Relaxed structures: Cmcm ZrGe2(001) on Cmce LaOS(110)

3 cells of ZrGe2(001) on 2 of LaOS(110), with [3-10] along [1-12]; the film is strained by +3.6% and −4.4% in the plane and +0.2% along its normal. The learned potential PET-MAD placed the film on the substrate, for up to three pairs of terminations. DFT then relaxed up to 6 Å on each side of the interface, with the rest of the substrate held and the rest of the film rigid, and the same atoms of each slab alone.

The interface (42 Ge, 28 La, 28 O, 28 S and 21 Zr atoms), relaxed in r2SCAN+rVV10:
147
Lattice="5.9226 7.23 0 -5.9226 7.23 0 0 0 46.08" pbc="T T F"
S -2.094 7.489 7.14
S 3.828 7.489 7.14
La 0.01 5.305 7.477
La 0.01 12.535 7.477
O -1.377 3.823 8.134
O -1.377 11.053 8.134
O 1.356 3.751 8.201
O 1.356 10.981 8.201
S -3.599 7.078 8.567
S 2.324 7.078 8.567
La -0.038 2.023 8.904
La -0.038 9.253 8.904
La -2.968 4.139 9.815
La 2.954 4.139 9.815
S -0.712 6.43 10.068
S 5.21 6.43 10.068
O -1.486 2.459 10.692
O -1.486 9.689 10.692
O 1.469 2.421 10.762
O 1.469 9.651 10.762
S 0.779 5.774 11.406
S 0.779 13.004 11.406
La -2.97 8.011 11.59
La 2.952 8.011 11.59
La 0 2.924 12.547
La 0 10.154 12.547
S -2.221 5.163 12.742
S 3.702 5.163 12.742
O -4.442 8.461 13.447
O -1.481 8.488 13.387
O 1.481 8.461 13.447
O 4.442 8.488 13.387
S -3.702 4.556 14.091
S 2.221 4.556 14.091
La 0 6.795 14.287
La 0 14.025 14.287
La -2.961 8.939 15.25
La 2.961 8.939 15.25
S -0.741 3.948 15.446
S -0.741 11.178 15.446
O -4.442 7.246 16.15
O 1.481 7.246 16.15
O -1.481 7.273 16.091
O 4.442 7.273 16.091
S 0.741 3.342 16.795
S 0.741 10.572 16.795
La -2.961 5.58 16.99
La 2.961 5.58 16.99
La 0 0.494 17.954
La 0 7.724 17.954
S -2.221 2.733 18.149
S -2.221 9.963 18.149
O -1.481 6.058 18.794
O 4.442 6.058 18.794
O -4.442 6.032 18.853
O 1.481 6.032 18.853
S -3.702 9.357 19.498
S 2.221 9.357 19.498
La 0 4.365 19.693
La 0 11.595 19.693
La -2.965 6.543 20.676
La 2.957 6.495 20.691
S -0.709 1.499 20.881
S -0.712 8.772 20.874
O -1.518 4.861 21.471
O -1.542 12.018 21.457
O 1.44 12.094 21.496
O 1.405 4.765 21.666
S 0.799 8.06 22.157
S -5.1 8.17 22.229
La 2.851 10.334 22.379
La -2.978 10.362 22.477
La -0.072 12.524 23.246
La -0.191 5.353 23.299
S 3.517 7.341 23.693
S -2.331 7.496 23.689
O -1.374 3.439 23.969
O 1.253 10.73 23.98
O -1.509 10.904 24.125
La -0.407 1.722 24.778
O 1.352 3.642 24.75
La -0.177 9.233 24.763
S -4.689 6.043 25.909
S 1.036 6.723 25.922
Zr 1.619 4.358 26.473
Ge -0.778 7.038 27.503
Ge 3.427 7.024 27.465
Ge -2.372 9.966 27.5
Ge 1.413 10.024 27.504
Ge -0.619 3.012 27.55
Zr -2.74 5.011 27.585
Zr -0.507 12.193 27.618
Ge -4.547 7.211 27.822
Ge 3.261 4.408 29.348
Ge 1.407 7.031 29.33
Zr 3.374 9.225 29.333
Zr 1.366 2.148 29.424
Ge -0.488 4.597 29.361
Ge 5.275 7.109 29.418
Zr -0.56 9.184 29.401
Ge -2.595 7.132 29.53
Ge 1.357 11.543 29.48
Ge -0.616 2.717 31.281
Zr -2.586 4.989 31.32
Ge -4.56 7.148 31.279
Ge 3.334 7.113 31.322
Ge 1.391 9.792 31.328
Ge -2.558 9.909 31.304
Zr -0.604 12.221 31.327
Zr 1.375 5.009 31.36
Ge -0.578 7.114 31.366
Zr 1.374 2.022 33.22
Ge -0.6 4.374 33.22
Ge 3.349 4.374 33.22
Ge -2.574 7.134 33.22
Ge 1.374 7.134 33.22
Ge 5.322 7.134 33.22
Zr -0.6 9.252 33.22
Zr 3.348 9.252 33.22
Ge 1.375 11.604 33.22
Ge -0.599 2.632 35.11
Zr -2.574 5.019 35.059
Zr 1.374 5.019 35.059
Ge -4.545 7.13 35.108
Ge -0.597 7.13 35.108
Ge 3.352 7.13 35.108
Ge -2.573 9.862 35.11
Ge 1.375 9.862 35.11
Zr -0.6 12.249 35.059
Ge -0.599 4.409 36.943
Ge 3.349 4.409 36.943
Ge 1.375 11.639 36.943
Zr 1.377 2.035 37.035
Zr -0.597 9.265 37.035
Zr 3.351 9.265 37.035
Ge -2.569 7.133 37.1
Ge 1.379 7.133 37.1
Ge 5.328 7.133 37.1
Zr -2.572 4.925 38.775
Zr 1.376 4.925 38.775
Ge -4.54 7.048 38.843
Ge -0.592 7.048 38.843
Ge 3.357 7.048 38.843
Zr -0.598 12.155 38.775
Ge -0.594 2.94 39.001
Ge -2.569 10.17 39.001
Ge 1.38 10.17 39.001

The strained slab of Cmcm ZrGe2(001) alone (42 Ge and 21 Zr atoms), relaxed in r2SCAN+rVV10:
63
Lattice="5.9226 7.23 0 -5.9226 7.23 0 0 0 25.6" pbc="T T F"
Ge -0.61 2.906 7.042
Ge -2.584 10.136 7.042
Ge 1.365 10.136 7.042
Zr -2.584 4.923 7.249
Zr 1.364 4.923 7.25
Ge -4.558 7.035 7.162
Ge -0.609 7.035 7.162
Ge 3.339 7.035 7.162
Zr -0.61 12.153 7.249
Ge -2.584 7.126 8.926
Ge 1.365 7.126 8.926
Ge 5.313 7.126 8.926
Zr 1.365 2.021 8.957
Zr -0.61 9.251 8.957
Zr 3.339 9.251 8.957
Ge -0.61 4.374 9.07
Ge 3.339 4.374 9.07
Ge 1.365 11.604 9.07
Ge -0.61 2.609 10.901
Zr -2.584 5.003 10.93
Zr 1.365 5.003 10.93
Ge -4.558 7.121 10.909
Ge -0.609 7.121 10.909
Ge 3.339 7.121 10.909
Ge -2.584 9.839 10.901
Ge 1.364 9.839 10.901
Zr -0.61 12.233 10.93
Zr 1.364 2.019 12.802
Ge -0.609 4.371 12.802
Ge 3.339 4.371 12.802
Ge -2.584 7.131 12.801
Ge 1.364 7.131 12.801
Ge 5.313 7.131 12.801
Zr -0.61 9.249 12.802
Zr 3.338 9.249 12.802
Ge 1.365 11.601 12.802
Zr -2.584 5.016 14.641
Zr 1.364 5.016 14.641
Zr -0.61 12.246 14.641
Ge -0.609 2.629 14.692
Ge -4.555 7.127 14.69
Ge -0.606 7.127 14.69
Ge 3.342 7.127 14.69
Ge -2.583 9.859 14.692
Ge 1.365 9.859 14.692
Ge -0.609 4.406 16.525
Ge 3.34 4.406 16.525
Ge 1.365 11.636 16.525
Zr 1.367 2.032 16.617
Zr -0.607 9.262 16.617
Zr 3.341 9.262 16.617
Ge -2.579 7.13 16.682
Ge 1.37 7.13 16.682
Ge 5.318 7.13 16.682
Zr -2.582 4.922 18.357
Zr 1.366 4.922 18.357
Ge -4.55 7.044 18.425
Ge -0.601 7.044 18.425
Ge 3.347 7.044 18.425
Zr -0.608 12.152 18.357
Ge -0.604 2.937 18.583
Ge -2.578 10.167 18.583
Ge 1.37 10.167 18.583
